Relaxed crystal structures

Ba3SrSn4O12 (Pmmm), relaxed in r2SCANh:
{"group": "Pmmm", "cell": {"a": 4.1, "b": 5.801, "c": 11.595}, "sites": [["Ba", "1a", 0, 0, 0], ["Ba", "2r", 0, 0.5, 0.2517], ["Sr", "1c", 0, 0, 0.5], ["Sn", "1f", 0.5, 0.5, 0], ["Sn", "1h", 0.5, 0.5, 0.5], ["Sn", "2s", 0.5, 0, 0.2521], ["O", "1e", 0, 0.5, 0], ["O", "1g", 0, 0.5, 0.5], ["O", "2q", 0, 0, 0.2551], ["O", "4v", 0.5, 0.2459, 0.378], ["O", "4v", 0.5, 0.2498, 0.1258]]}

Ba6SrCuSn8O24 (Pmm2), relaxed in r2SCANh:
{"group": "Pmm2", "cell": {"a": 5.826, "b": 11.621, "c": 8.203}, "sites": [["Cu", "1b", 0, 0.5, 0.1958], ["Sr", "1b", 0, 0.5, 0.5553], ["Ba", "1a", 0, 0, -0.0037], ["Ba", "1a", 0, 0, 0.5043], ["Ba", "2h", 0.5, 0.2541, -0.0058], ["Ba", "2h", 0.5, 0.2508, 0.5047], ["Sn", "1c", 0.5, 0, 0.2502], ["Sn", "1c", 0.5, 0, 0.7498], ["Sn", "1d", 0.5, 0.5, 0.247], ["Sn", "1d", 0.5, 0.5, 0.7576], ["Sn", "2g", 0, 0.2459, 0.249], ["Sn", "2g", 0, 0.253, 0.7539], ["O", "1c", 0.5, 0, 0.0002], ["O", "1c", 0.5, 0, 0.4998], ["O", "1d", 0.5, 0.5, 0.0022], ["O", "1d", 0.5, 0.5, 0.4947], ["O", "2g", 0, 0.2391, 0.0009], ["O", "2g", 0, 0.2549, 0.4982], ["O", "4i", 0.2324, 0.3827, 0.2411], ["O", "4i", 0.2548, 0.3735, 0.7387], ["O", "4i", 0.254, 0.1265, 0.2524], ["O", "4i", 0.2502, 0.1257, 0.7473]]}

Ba6SrPdSn8O24 (Pmm2), relaxed in r2SCANh:
{"group": "Pmm2", "cell": {"a": 5.838, "b": 11.678, "c": 8.202}, "sites": [["Pd", "1b", 0, 0.5, 0.2129], ["Sr", "1b", 0, 0.5, 0.5661], ["Ba", "1a", 0, 0, -0.0046], ["Ba", "1a", 0, 0, 0.5051], ["Ba", "2h", 0.5, 0.2535, -0.0064], ["Ba", "2h", 0.5, 0.2509, 0.5047], ["Sn", "1c", 0.5, 0, 0.2504], ["Sn", "1c", 0.5, 0, 0.7495], ["Sn", "1d", 0.5, 0.5, 0.2465], ["Sn", "1d", 0.5, 0.5, 0.7591], ["Sn", "2g", 0, 0.2432, 0.2489], ["Sn", "2g", 0, 0.2524, 0.7541], ["O", "1c", 0.5, 0, -0.0001], ["O", "1c", 0.5, 0, 0.5001], ["O", "1d", 0.5, 0.5, 0.003], ["O", "1d", 0.5, 0.5, 0.494], ["O", "2g", 0, 0.2371, 0.0009], ["O", "2g", 0, 0.2551, 0.4981], ["O", "4i", 0.2419, 0.3766, 0.2391], ["O", "4i", 0.2558, 0.3729, 0.7403], ["O", "4i", 0.2539, 0.1253, 0.253], ["O", "4i", 0.25, 0.1254, 0.7468]]}

Ba6SrPdSn8O24 (Amm2), relaxed in r2SCANh:
{"group": "Amm2", "cell": {"a": 11.685, "b": 11.662, "c": 8.179}, "sites": [["Pd", "2b", 0.5, 0, 0.2009], ["Sr", "2b", 0.5, 0, 0.5592], ["Ba", "2a", 0, 0, -0.0027], ["Ba", "2a", 0, 0, 0.5026], ["Ba", "8f", 0.252, 0.2495, 0.0003], ["Sn", "4d", 0, 0.2514, 0.25], ["Sn", "4e", 0.5, 0.2565, 0.2548], ["Sn", "4c", 0.2463, 0, 0.2484], ["Sn", "4c", 0.251, 0, 0.7547], ["O", "4d", 0, 0.2424, 0], ["O", "4e", 0.5, 0.2784, -0.0009], ["O", "4c", 0.2311, 0, 0.0013], ["O", "4c", 0.266, 0, 0.4976], ["O", "8f", 0.3789, 0.1223, 0.2245], ["O", "8f", 0.3701, 0.1289, 0.7538], ["O", "8f", 0.1264, 0.1272, 0.2599], ["O", "8f", 0.1247, 0.1241, 0.7397]]}

Ba6SrCuSn8O24 (Amm2), relaxed in r2SCANh:
{"group": "Amm2", "cell": {"a": 11.641, "b": 11.62, "c": 8.188}, "sites": [["Cu", "2b", 0.5, 0, 0.1856], ["Sr", "2b", 0.5, 0, 0.5519], ["Ba", "2a", 0, 0, -0.0024], ["Ba", "2a", 0, 0, 0.5023], ["Ba", "8f", 0.2523, 0.2489, 0.0012], ["Sn", "4d", 0, 0.2512, 0.2502], ["Sn", "4e", 0.5, 0.2542, 0.2534], ["Sn", "4c", 0.2486, 0, 0.2486], ["Sn", "4c", 0.2516, 0, 0.7544], ["O", "4d", 0, 0.2424, 0.0002], ["O", "4e", 0.5, 0.2774, -0.0013], ["O", "4c", 0.2323, 0, 0.001], ["O", "4c", 0.2667, 0, 0.498], ["O", "8f", 0.384, 0.1169, 0.2253], ["O", "8f", 0.3706, 0.1295, 0.7533], ["O", "8f", 0.1276, 0.1274, 0.26], ["O", "8f", 0.1248, 0.124, 0.7398]]}

Ba6SrCuSn8O24 (Amm2), relaxed in PBEsol:
{"group": "Amm2", "cell": {"a": 11.674, "b": 11.646, "c": 8.192}, "sites": [["Cu", "2b", 0.5, 0, 0.1856], ["Sr", "2b", 0.5, 0, 0.5547], ["Ba", "2a", 0, 0, -0.0038], ["Ba", "2a", 0, 0, 0.5022], ["Ba", "8f", 0.2522, 0.2492, 0.0022], ["Sn", "4d", 0, 0.2512, 0.2501], ["Sn", "4e", 0.5, 0.2538, 0.2539], ["Sn", "4c", 0.2488, 0, 0.2489], ["Sn", "4c", 0.2515, 0, 0.7544], ["O", "4d", 0, 0.2374, 0.0002], ["O", "4e", 0.5, 0.2827, -0.0015], ["O", "4c", 0.2272, 0, 0.001], ["O", "4c", 0.2726, 0, 0.4981], ["O", "8f", 0.384, 0.1171, 0.2179], ["O", "8f", 0.369, 0.1312, 0.7561], ["O", "8f", 0.1282, 0.128, 0.2651], ["O", "8f", 0.1244, 0.1236, 0.7342]]}

Ba6SrAgSn8O24 (Amm2), relaxed in r2SCANh:
{"group": "Amm2", "cell": {"a": 11.669, "b": 11.655, "c": 8.172}, "sites": [["Ag", "2b", 0.5, 0, 0.1348], ["Sr", "2b", 0.5, 0, 0.539], ["Ba", "2a", 0, 0, -0.002], ["Ba", "2a", 0, 0, 0.5025], ["Ba", "8f", 0.2515, 0.2493, 0.0001], ["Sn", "4d", 0, 0.2512, 0.2501], ["Sn", "4e", 0.5, 0.2562, 0.2538], ["Sn", "4c", 0.2474, 0, 0.2492], ["Sn", "4c", 0.2521, 0, 0.7539], ["O", "4d", 0, 0.2428, 0.0002], ["O", "4e", 0.5, 0.2752, -0.0011], ["O", "4c", 0.2344, 0, 0.0014], ["O", "4c", 0.266, 0, 0.4977], ["O", "8f", 0.377, 0.1243, 0.228], ["O", "8f", 0.3718, 0.1274, 0.7529], ["O", "8f", 0.1259, 0.1265, 0.2593], ["O", "8f", 0.1252, 0.1242, 0.7407]]}

Ba6SrPtSn8O24 (Amm2), relaxed in r2SCANh:
{"group": "Amm2", "cell": {"a": 11.699, "b": 11.677, "c": 8.178}, "sites": [["Pt", "2b", 0.5, 0, 0.2059], ["Sr", "2b", 0.5, 0, 0.5626], ["Ba", "2a", 0, 0, -0.0029], ["Ba", "2a", 0, 0, 0.5027], ["Ba", "8f", 0.252, 0.2497, 0.0001], ["Sn", "4d", 0, 0.2514, 0.2499], ["Sn", "4e", 0.5, 0.2573, 0.2553], ["Sn", "4c", 0.2455, 0, 0.2484], ["Sn", "4c", 0.2507, 0, 0.7548], ["O", "4d", 0, 0.2424, 0], ["O", "4e", 0.5, 0.2786, -0.0008], ["O", "4c", 0.2304, 0, 0.0013], ["O", "4c", 0.2652, 0, 0.4974], ["O", "8f", 0.3783, 0.1229, 0.223], ["O", "8f", 0.3695, 0.129, 0.754], ["O", "8f", 0.1262, 0.1273, 0.2598], ["O", "8f", 0.1246, 0.1241, 0.7397]]}

Ba6SrZnSn8O24 (Amm2), relaxed in r2SCANh:
{"group": "Amm2", "cell": {"a": 11.637, "b": 11.621, "c": 8.185}, "sites": [["Zn", "2b", 0.5, 0, 0.1535], ["Sr", "2b", 0.5, 0, 0.5444], ["Ba", "2a", 0, 0, -0.002], ["Ba", "2a", 0, 0, 0.5022], ["Ba", "8f", 0.2521, 0.249, 0.0009], ["Sn", "4d", 0, 0.2511, 0.2502], ["Sn", "4e", 0.5, 0.254, 0.2531], ["Sn", "4c", 0.249, 0, 0.2489], ["Sn", "4c", 0.252, 0, 0.754], ["O", "4d", 0, 0.2428, 0.0002], ["O", "4e", 0.5, 0.2759, -0.0013], ["O", "4c", 0.234, 0, 0.001], ["O", "4c", 0.2665, 0, 0.4981], ["O", "8f", 0.3833, 0.1178, 0.2253], ["O", "8f", 0.3715, 0.1286, 0.7536], ["O", "8f", 0.1272, 0.127, 0.2595], ["O", "8f", 0.125, 0.1241, 0.7404]]}

Ba6SrCuSn8O24 (Cmcm), relaxed in r2SCANh:
{"group": "Cmcm", "cell": {"a": 11.637, "b": 8.182, "c": 23.277}, "sites": [["Cu", "4c", 0, 0.1858, 0.25], ["Sr", "4c", 0, 0.5525, 0.25], ["Ba", "4a", 0, 0, 0], ["Ba", "4b", 0, 0.5, 0], ["Ba", "16h", 0.2488, 0.0015, 0.1262], ["Sn", "8d", 0.25, 0.25, 0], ["Sn", "8g", 0.2544, 0.2537, 0.25], ["Sn", "8f", 0, 0.2486, 0.1246], ["Sn", "8f", 0, 0.7543, 0.1254], ["O", "8e", 0.2421, 0, 0], ["O", "8g", 0.2774, -0.001, 0.25], ["O", "8f", 0, 0.0008, 0.116], ["O", "8f", 0, 0.4986, 0.1335], ["O", "16h", 0.117, 0.2253, 0.1922], ["O", "16h", 0.1296, 0.7535, 0.185], ["O", "16h", 0.1278, 0.2603, 0.0646], ["O", "16h", 0.1237, 0.7395, 0.0615]]}

Ba6SrCuSn8O24 (Cm), relaxed in r2SCANh:
{"group": "Cm", "cell": {"a": 11.607, "b": 8.217, "c": 11.615, "beta": 90.3}, "sites": [["Cu", "2a", 0.0836, 0, 0.582], ["Sr", "2a", 0.5075, 0, 0.4915], ["Ba", "2a", 0.0008, 0, 0.0049], ["Ba", "2a", 0.5014, 0, 0.0066], ["Ba", "2a", 0.259, 0, 0.7627], ["Ba", "2a", 0.7518, 0, 0.7501], ["Ba", "2a", 0.2497, 0, 0.2527], ["Ba", "2a", 0.7536, 0, 0.2495], ["Sn", "4b", 0.2501, 0.2505, 0.0015], ["Sn", "4b", 0.2536, 0.2541, 0.4979], ["Sn", "4b", 0.002, 0.2489, 0.2557], ["Sn", "4b", 0.9972, 0.253, 0.7469], ["O", "2a", 0.2265, 0, 0.4976], ["O", "2a", 0.9974, 0, 0.7293], ["O", "2a", 0.7371, 0, 0.5146], ["O", "2a", 0.0009, 0, 0.2477], ["O", "2a", 0.2536, 0, -0.0007], ["O", "2a", 0.7483, 0, 0.998], ["O", "2a", 0.5008, 0, 0.2448], ["O", "2a", 0.5099, 0, 0.7429], ["O", "4b", 0.1086, 0.2322, 0.6095], ["O", "4b", 0.122, 0.2482, 0.1208], ["O", "4b", 0.3808, 0.2262, 0.3817], ["O", "4b", 0.3796, 0.2534, 0.8781], ["O", "4b", 0.136, 0.2719, 0.3671], ["O", "4b", 0.1283, 0.2449, 0.8678], ["O", "4b", 0.3601, 0.2306, 0.6357], ["O", "4b", 0.3738, 0.2523, 0.1283]]}
